Relaxed surfaces of Mg2ZnIr5B2 (P4/mbm)

Miller indices refer to the conventional cell with roughly a = 9.4 Å, c = 2.9 Å. A slab's termination, or an adsorbate's site, needn't be the most stable one. Unless it was free, the lattice is the bulk crystal's, which may come from another functional.

A (110) slab (8 B, 20 Ir, 8 Mg and 4 Zn atoms), relaxed in RPBE:
40
Lattice="2.9554 0 0 0 13.4693 0 0 0 27.7893" pbc="T T F"
Zn 0 0.114 7.242
Ir 1.478 2.054 8.206
B 0 3.546 8.272
Mg 0 9.981 8.273
Ir 1.478 4.993 8.417
Ir 1.478 12.447 9.027
Ir 1.478 7.551 9.113
Mg 0 0.993 10.548
B 0 8.324 10.454
Ir 1.478 10.072 10.528
B 0 11.777 10.482
Ir 1.478 3.377 10.592
Mg 0 5.732 10.76
Ir 1.478 12.452 11.931
Ir 1.478 7.783 12.007
B 0 3.321 12.164
Ir 1.478 1.908 12.948
Mg 0 10.087 12.897
Ir 1.478 4.743 12.996
Zn 0 6.699 13.901
Zn 0 13.434 13.888
Ir 1.478 8.643 14.842
Ir 1.478 11.478 14.794
Mg 0 3.352 14.893
B 0 10.055 15.625
Ir 1.478 1.048 15.783
Ir 1.478 5.718 15.858
Mg 0 12.467 17.029
Mg 0 7.727 17.242
Ir 1.478 10.111 17.197
B 0 1.59 17.335
Ir 1.478 3.338 17.262
B 0 5.042 17.307
Ir 1.478 0.816 18.677
Ir 1.478 5.713 18.762
Ir 1.478 11.728 19.372
Mg 0 3.246 19.516
B 0 10.281 19.517
Ir 1.478 8.788 19.583
Zn 0 6.848 20.547

A (110) slab with OH added as an adsorbate (16 B, 1 H, 40 Ir, 16 Mg, 1 O and 8 Zn atoms), relaxed in RPBE with the first 54 atoms held:
82
Lattice="5.9109 0 0 0 13.4693 0 0 0 27.7893" pbc="T T F"
Zn 0 0.114 5.992
Zn 2.955 0.114 5.992
Ir 1.478 2.054 6.956
Ir 4.433 2.054 6.956
B 0 3.546 7.022
B 2.955 3.546 7.022
Mg 0 9.981 7.023
Mg 2.955 9.981 7.023
Ir 1.478 4.993 7.167
Ir 4.433 4.993 7.167
Ir 1.478 12.447 7.777
Ir 4.433 12.447 7.777
Ir 1.478 7.551 7.863
Ir 4.433 7.551 7.863
B 0 8.324 9.204
B 2.955 8.324 9.204
B 0 11.777 9.232
B 2.955 11.777 9.232
Mg 0 0.993 9.298
Mg 2.955 0.993 9.298
Ir 1.478 3.377 9.342
Ir 4.433 3.377 9.342
Ir 1.478 10.072 9.278
Ir 4.433 10.072 9.278
Mg 0 5.732 9.51
Mg 2.955 5.732 9.51
Ir 1.478 12.452 10.681
Ir 4.433 12.452 10.681
Ir 1.478 7.783 10.757
Ir 4.433 7.783 10.757
B 0 3.321 10.914
B 2.955 3.321 10.914
Mg 0 10.087 11.647
Mg 2.955 10.087 11.647
Ir 1.478 1.908 11.698
Ir 4.433 1.908 11.698
Ir 1.478 4.743 11.746
Ir 4.433 4.743 11.746
Zn 0 13.434 12.638
Zn 2.955 13.434 12.638
Zn 0 6.699 12.651
Zn 2.955 6.699 12.651
Ir 1.478 11.478 13.544
Ir 4.433 11.478 13.544
Mg 0 3.352 13.643
Mg 2.955 3.352 13.643
Ir 1.478 8.643 13.592
Ir 4.433 8.643 13.592
B 0 10.055 14.375
B 2.955 10.055 14.375
Ir 1.478 1.048 14.533
Ir 4.433 1.048 14.533
Ir 1.478 5.718 14.608
Ir 4.433 5.718 14.608
Mg 5.909 12.471 15.738
Mg 2.957 12.451 15.773
Ir 1.467 10.113 15.949
Ir 4.446 10.114 15.948
Mg 5.908 7.733 15.964
Mg 2.96 7.753 16.01
B 2.963 1.61 16.093
B 5.901 1.617 16.09
Ir 1.476 3.339 16.062
Ir 4.436 3.334 16.099
B 2.959 5.046 16.068
B 5.907 5.042 16.065
Ir 1.476 0.711 17.341
Ir 4.431 0.764 17.412
Ir 1.477 5.826 17.444
Ir 4.434 5.752 17.509
B 5.908 10.218 17.926
Ir 1.484 11.686 18.121
Ir 4.428 11.709 18.116
Mg 2.904 3.274 18.401
Mg 0.054 3.354 18.409
Ir 1.492 8.791 18.356
Ir 4.417 8.802 18.353
B 2.958 10.283 18.545
Zn 2.96 6.836 19.302
Zn 5.904 6.876 19.299
O 1.477 3.119 19.794
H 1.462 2.316 20.336
